Relaxed surfaces of Zr2Rh2O7 (Fd-3m)

Miller indices refer to the conventional cell with roughly a = 9.9 Å. A slab's termination, or an adsorbate's site, needn't be the most stable one. Unless it was free, the lattice is the bulk crystal's, which may come from another functional.

A (111) slab (28 O, 8 Rh and 8 Zr atoms), relaxed in r2SCAN with the first 22 atoms held:
44
Lattice="6.9781 0 0 -3.489 6.0432 0 0 0 24.9708" pbc="T T F"
O -1.745 3.164 10.147
O -3.365 5.972 10.147
O -0.124 5.972 10.147
O 1.745 3.022 10.248
Zr 0 2.014 10.96
Zr 3.489 2.014 10.96
Rh -1.745 5.036 10.96
Zr 1.745 5.036 10.96
O 5.234 1.007 11.672
O 1.745 0.864 11.773
O -0.124 4.1 11.773
O 3.613 4.1 11.773
O 0.124 2.086 13.198
O 3.365 2.086 13.198
O 1.745 4.893 13.198
Rh 1.745 1.007 13.809
Zr 5.234 1.007 13.809
Rh 0 4.029 13.809
Rh 3.489 4.029 13.809
O -1.745 3.164 14.42
O -3.365 5.972 14.42
O -0.124 5.972 14.42
O 1.745 0.873 7.601
O -0.117 4.096 7.601
O 3.606 4.096 7.601
Zr 1.745 3.022 8.114
Rh -1.745 3.039 8.187
Rh -3.474 6.034 8.187
Rh -0.015 6.034 8.187
O -0.136 1.936 8.77
O 3.625 1.936 8.77
O 1.745 5.193 8.77
O 5.234 1.007 15.782
O 1.745 1.254 15.813
O 0.213 3.906 15.813
O 3.276 3.906 15.813
Zr 3.513 0.014 16.645
Zr 6.954 0.014 16.645
Zr 5.234 2.994 16.645
Rh 1.745 3.022 16.719
O -1.745 5.036 17.275
O -0.117 1.947 17.482
O 3.606 1.947 17.482
O 1.745 5.171 17.482

A (211) slab (84 O, 24 Rh and 24 Zr atoms), relaxed in r2SCAN:
132
Lattice="6.9781 0 0 0 17.0928 0 0 0 27.0864" pbc="T T F"
O 6.941 8.654 7.131
O 3.323 8.795 7.205
O 3.553 4.787 7.583
Zr 3.727 2.982 7.983
O 1.154 6.248 8.026
Rh 1.699 8.143 8.127
Rh 3.055 10.488 8.145
Zr 5.374 8.481 8.196
O 1.946 2.008 8.431
O 5.02 10.52 8.384
O 5.19 14.823 8.54
Rh 5.149 16.929 8.522
O 1.701 15.012 8.609
O 5.268 1.828 8.665
O 5.254 6.444 8.881
Zr 1.745 17.084 8.939
O 3.254 12.223 9.162
O 6.958 12.218 9.311
O 3.138 7.642 9.433
Rh 3.533 5.695 9.529
Rh 0.021 5.932 9.464
O 0.167 7.917 9.487
O 6.853 16.668 9.543
O 6.768 3.891 9.581
Zr 6.934 14.226 9.596
Zr 3.433 14.266 9.634
O 3.587 16.537 9.618
O 3.563 3.644 9.872
Zr 1.425 3.04 10.329
Zr 5.251 11.372 10.289
O 1.749 5.176 10.359
Rh 1.703 11.454 10.432
O 5.216 9.235 10.545
Rh 5.274 2.821 10.552
O 1.722 9.405 10.688
O 1.7 13.402 10.72
O 5.149 13.465 10.663
O 1.776 0.689 10.827
O 6.863 2.043 11.43
O 3.635 6.32 11.427
O 6.828 6.307 11.426
Zr 3.435 8.571 11.38
Zr 6.965 8.634 11.52
O 0.078 10.957 11.545
O 3.366 11.007 11.49
Rh 6.956 0.033 11.56
O 3.901 1.902 11.621
O 0.107 15.072 11.59
O 3.304 15.053 11.62
Rh 3.539 17.077 11.607
O 5.288 3.685 12.375
O 5.25 16.5 12.388
O 1.761 3.526 12.458
Zr 1.783 5.707 12.539
Rh 5.243 5.717 12.498
O 1.716 7.759 12.554
Zr 5.241 14.091 12.627
Rh 1.709 14.235 12.583
O 5.233 7.698 12.701
O 5.217 12.006 12.81
Zr 3.536 2.816 13.444
O 0.141 0.611 13.484
O 3.377 0.553 13.519
O 3.598 9.363 13.517
Rh 3.462 11.39 13.511
O 3.324 13.407 13.506
Zr 0.047 2.882 13.643
O 3.63 5.087 13.603
O 6.866 5.145 13.567
O 6.813 9.383 13.58
Rh 6.951 11.4 13.576
O 0.109 13.427 13.569
O 1.728 10.784 14.276
O 1.744 15.093 14.386
Rh 5.198 8.555 14.503
Zr 1.752 8.699 14.459
O 5.205 15.031 14.533
Zr 5.272 17.083 14.547
O 5.25 2.172 14.629
Rh 1.754 17.074 14.588
O 1.799 2.013 14.711
O 1.761 6.291 14.699
O 0.412 3.795 15.466
Rh 0.05 5.713 15.48
Rh 3.467 5.664 15.527
O 3.597 7.718 15.496
O 6.793 7.737 15.467
O 3.567 11.833 15.541
O 6.855 11.784 15.596
Zr 3.476 14.156 15.566
O 3.374 3.654 15.657
Zr 6.924 14.219 15.707
O 0.146 16.47 15.659
O 3.339 16.484 15.66
O 5.265 5.009 16.259
O 1.66 9.326 16.423
O 5.189 9.388 16.366
O 5.211 13.386 16.398
Rh 1.785 2.876 16.534
O 1.727 13.555 16.541
O 5.238 0.522 16.727
Rh 5.192 11.336 16.654
Zr 4.914 2.658 16.757
Zr 1.762 11.419 16.798
O 0.074 2.054 17.215
O 3.279 1.807 17.506
O 3.364 6.123 17.543
O 0.098 6.253 17.468
Zr 6.922 8.524 17.452
Zr 3.445 8.564 17.491
Rh 0.043 0.003 17.558
O 3.656 14.874 17.599
Rh 3.51 16.858 17.622
O 6.627 15.148 17.654
O 3.469 10.572 17.775
O 6.743 10.567 17.925
Zr 5.234 5.707 18.147
O 1.765 16.347 18.205
O 1.779 3.87 18.421
O 5.19 7.779 18.478
O 1.7 7.967 18.546
Rh 1.659 5.862 18.564
O 5.435 3.689 18.655
O 1.531 12.27 18.703
Rh 6.544 12.302 18.941
Zr 1.885 14.309 18.891
Rh 5.188 14.647 18.96
Zr 0.238 2.715 19.103
O 4.643 16.542 19.061
O 0.064 0.91 19.503
O 6.812 13.996 19.881
O 3.452 14.137 19.955

A (211) slab (84 O, 24 Rh and 24 Zr atoms), relaxed in r2SCAN:
132
Lattice="6.9781 0 0 0 17.0928 0 0 0 27.0864" pbc="T T F"
O 6.946 8.599 7.104
O 3.304 8.755 7.18
O 3.553 4.761 7.577
Zr 3.731 2.958 7.978
O 1.14 6.209 7.996
Rh 1.692 8.103 8.103
Rh 3.048 10.449 8.124
Zr 5.377 8.431 8.166
O 5.033 10.506 8.22
O 1.95 1.991 8.434
O 5.197 14.783 8.605
O 1.715 14.974 8.634
Rh 5.148 16.906 8.553
O 5.264 1.801 8.682
O 5.253 6.423 8.86
Zr 1.756 17.06 8.932
O 3.272 12.184 9.174
O 0.013 12.19 9.291
O 3.122 7.624 9.426
Rh 3.532 5.678 9.521
Rh 0.024 5.909 9.46
O 0.18 7.896 9.478
O 6.873 16.645 9.542
O 6.772 3.867 9.58
Zr 6.95 14.21 9.627
O 3.581 16.514 9.636
Zr 3.444 14.257 9.675
O 3.567 3.63 9.865
Zr 5.213 11.328 10.093
Zr 1.43 3.019 10.327
O 1.748 5.159 10.351
O 5.215 9.218 10.443
Rh 1.703 11.459 10.465
Rh 5.272 2.809 10.555
O 1.72 9.425 10.686
O 1.709 13.405 10.743
O 5.156 13.365 10.722
O 1.775 0.674 10.825
O 6.863 2.035 11.437
O 3.632 6.315 11.416
O 6.823 6.3 11.421
Zr 3.439 8.562 11.351
Zr 6.959 8.656 11.501
O 3.442 11 11.503
O 6.967 10.966 11.546
Rh 6.957 0.031 11.568
O 3.887 1.903 11.623
O 3.337 15.045 11.642
O 0.088 15.065 11.6
Rh 3.539 17.077 11.62
O 5.285 3.684 12.375
O 5.25 16.502 12.41
O 1.756 3.524 12.456
Zr 1.768 5.702 12.513
Rh 5.24 5.716 12.49
O 1.712 7.765 12.525
Zr 5.243 14.135 12.638
Rh 1.709 14.241 12.601
O 5.227 7.707 12.668
O 5.21 12.132 13.23
Zr 3.532 2.824 13.448
O 0.136 0.61 13.491
O 3.374 0.555 13.528
O 3.643 9.36 13.524
Rh 3.462 11.385 13.514
O 3.271 13.403 13.512
Zr 0.043 2.874 13.638
O 3.625 5.087 13.595
O 6.863 5.143 13.558
O 6.76 9.387 13.575
Rh 6.951 11.405 13.573
O 0.154 13.43 13.562
O 1.721 10.658 13.857
Zr 1.754 8.656 14.448
O 1.737 15.083 14.419
Rh 5.198 8.549 14.486
O 5.245 2.174 14.63
O 5.202 15.026 14.561
Rh 1.751 17.074 14.596
Zr 5.257 17.088 14.573
O 1.796 2.013 14.712
O 1.761 6.289 14.676
O 6.826 7.745 15.444
O 0.398 3.795 15.463
Rh 0.05 5.713 15.466
Rh 3.468 5.667 15.519
O 3.577 7.725 15.487
O 3.478 11.824 15.54
O 3.374 3.663 15.649
O 6.931 11.79 15.583
Zr 3.47 14.135 15.585
Zr 6.929 14.228 15.735
O 0.143 16.475 15.67
O 3.334 16.49 15.665
O 5.264 5.023 16.261
O 5.198 9.386 16.343
O 1.667 9.426 16.364
O 5.209 13.366 16.4
Rh 1.783 2.889 16.531
Rh 5.192 11.331 16.622
O 1.726 13.573 16.644
O 5.237 0.539 16.735
Zr 4.919 2.678 16.76
Zr 1.724 11.463 16.993
O 0.078 2.067 17.222
Zr 6.933 8.533 17.412
O 3.283 1.831 17.507
O 3.384 6.145 17.544
O 0.092 6.276 17.451
Zr 3.461 8.581 17.459
Rh 0.042 0.02 17.566
O 3.669 14.895 17.609
Rh 3.513 16.881 17.627
O 6.611 15.166 17.66
O 3.502 10.601 17.795
O 6.761 10.607 17.912
Zr 5.245 5.73 18.154
O 1.764 16.368 18.227
O 1.775 3.896 18.405
Rh 1.659 5.885 18.534
O 5.204 7.817 18.453
O 1.708 8.008 18.481
O 5.439 3.707 18.652
O 1.544 12.284 18.866
Zr 1.888 14.359 18.921
Rh 6.537 12.341 18.962
Rh 5.181 14.688 18.983
Zr 0.242 2.74 19.108
O 4.629 16.581 19.091
O 0.064 0.936 19.509
O 6.793 14.035 19.906
O 3.457 14.191 19.982

A (331) slab (70 O, 20 Rh and 20 Zr atoms), relaxed in r2SCAN with the first 42 atoms held:
110
Lattice="6.9781 0 0 3.489 15.2084 0 0 0 25.9145" pbc="T T F"
O 1.745 6.633 10.976
Rh 3.489 5.603 11.219
Rh 6.978 5.603 11.219
Zr 5.234 13.207 11.219
Rh 8.723 13.207 11.219
O 5.234 4.573 11.462
O 3.365 12.035 11.623
O 7.102 12.035 11.623
O 1.745 2.171 12.028
O 5.234 2.001 12.068
O 3.613 9.634 12.189
O 6.854 9.634 12.189
Zr 3.489 0.8 12.351
Zr 6.978 0.8 12.351
Rh 5.234 8.405 12.351
Zr 8.723 8.405 12.351
O 3.613 7.176 12.514
O 6.854 7.176 12.514
O 5.234 14.808 12.634
O 8.723 14.638 12.674
O 3.365 4.774 13.08
O 7.102 4.774 13.08
O 5.234 12.237 13.24
Rh 1.745 3.602 13.483
Zr 5.234 3.602 13.483
Rh 3.489 11.206 13.483
Rh 6.978 11.206 13.483
O 8.723 10.176 13.726
O 3.365 2.43 13.887
O 7.102 2.43 13.887
O 1.745 7.604 14.332
O 5.234 7.775 14.292
O 3.613 0.028 14.453
O 6.854 0.028 14.453
Zr 3.489 6.404 14.615
Zr 6.978 6.404 14.615
Zr 5.234 14.008 14.615
Rh 8.723 14.008 14.615
O 3.365 12.779 14.778
O 7.102 12.779 14.778
O 1.745 5.033 14.938
O 5.234 5.203 14.898
O 5.234 5.971 7.392
O 1.745 6.073 7.601
O 3.265 13.691 7.691
O 7.202 13.691 7.691
Rh 8.723 12.454 7.84
O 1.745 3.549 8.006
O 3.614 11.265 7.982
O 6.854 11.265 7.982
Zr 5.234 12.498 7.999
O 5.234 3.569 8.122
Zr 3.492 4.868 8.062
Zr 6.975 4.868 8.062
O 3.404 8.693 8.536
O 7.063 8.693 8.536
O 5.234 0.854 8.773
Rh 5.234 7.574 8.851
Zr 1.745 7.589 8.987
Rh 7.025 15.139 8.991
Rh 10.421 15.139 8.991
O 5.234 14.148 9.248
O 3.715 6.406 9.406
O 6.753 6.406 9.406
O 8.723 11.811 9.695
Zr 3.5 10.313 9.843
Zr 6.967 10.313 9.843
Zr 5.234 2.657 9.913
O 5.234 11.606 9.888
Rh 1.745 2.785 10.043
O 3.342 4.015 9.958
O 7.125 4.015 9.958
O 3.361 1.554 10.25
O 7.106 1.554 10.25
O 5.234 8.979 10.331
O 8.723 9.272 10.425
O 3.346 14.39 10.808
O 7.121 14.39 10.808
O 3.628 10.309 15.329
O 6.839 10.309 15.329
O 5.234 2.566 15.487
Rh 3.507 1.576 15.795
Rh 6.96 1.576 15.795
Rh 5.234 9.201 15.835
Zr 8.723 9.325 15.81
O 1.745 0.6 16.005
O 3.642 8.02 16.199
O 6.825 8.02 16.199
O 5.234 13.266 16.468
O 8.723 13.404 16.522
O 3.335 5.601 16.649
O 7.132 5.601 16.649
Rh 1.745 4.389 16.808
Zr 5.234 4.247 16.887
Zr 3.505 12.021 16.851
Zr 6.962 12.021 16.851
O 3.374 3.222 16.991
O 7.094 3.222 16.991
O 8.723 10.876 17.155
O 5.234 10.819 17.277
O 3.668 0.551 17.577
O 6.799 0.551 17.577
O 8.723 8.016 17.73
Zr 5.234 14.766 17.83
Rh 3.473 7.062 17.878
Rh 6.994 7.062 17.878
Rh 8.723 14.607 18.009
O 5.234 6.025 18.154
O 3.601 13.38 18.382
O 6.867 13.38 18.382

A (110) slab (42 O, 12 Rh and 12 Zr atoms), relaxed in r2SCAN with the first 22 atoms held:
66
Lattice="6.9781 0 0 0 9.8685 0 0 0 23.8463" pbc="T T F"
Zr 0 0 10.989
Zr 3.489 0 10.989
O 5.234 1.234 10.989
O 1.745 1.409 10.989
O 5.234 3.876 10.989
Rh 0 4.934 10.989
Rh 3.489 4.934 10.989
O 1.745 5.993 10.989
O 5.234 8.46 10.989
O 1.745 8.635 10.989
O 0.124 3.701 12.61
O 3.365 3.701 12.61
O 3.613 6.168 12.61
O 6.854 6.168 12.61
Rh 1.745 2.467 12.734
Zr 5.234 2.467 12.734
Zr 1.745 7.401 12.734
Rh 5.234 7.401 12.734
O 0.124 1.234 12.857
O 3.365 1.234 12.857
O 3.613 8.635 12.857
O 6.854 8.635 12.857
O 1.745 3.653 7.364
O 5.234 6.216 7.364
O 5.234 3.701 7.508
O 1.745 6.168 7.508
Rh 0 0 7.602
Rh 3.489 0 7.602
O 5.234 0.943 7.554
O 1.745 8.925 7.554
Zr 0 4.934 7.751
Zr 3.489 4.934 7.751
O 0.148 1.243 9.091
O 3.341 1.243 9.091
Zr 5.234 2.462 9.119
Zr 1.745 7.407 9.119
O 3.637 8.625 9.091
O 6.83 8.625 9.091
Rh 1.745 2.453 9.169
Rh 5.234 7.415 9.169
O 0.139 3.67 9.374
O 3.35 3.67 9.374
O 3.628 6.198 9.374
O 6.839 6.198 9.374
O 5.234 3.685 14.428
O 1.745 6.183 14.428
Rh 0 0 14.52
Rh 3.489 0 14.52
O 5.234 1.021 14.468
O 1.745 3.521 14.527
O 5.234 6.348 14.527
O 1.745 8.847 14.468
Zr 0 4.934 14.798
Zr 3.489 4.934 14.798
O 0.227 1.255 16.052
O 3.262 1.255 16.052
Zr 5.234 2.359 16.053
Zr 1.745 7.509 16.053
O 3.716 8.613 16.052
O 6.751 8.613 16.052
Rh 1.745 2.465 16.17
Rh 5.234 7.404 16.17
O 3.628 3.629 16.37
O 6.839 3.629 16.37
O 0.139 6.24 16.37
O 3.35 6.24 16.37
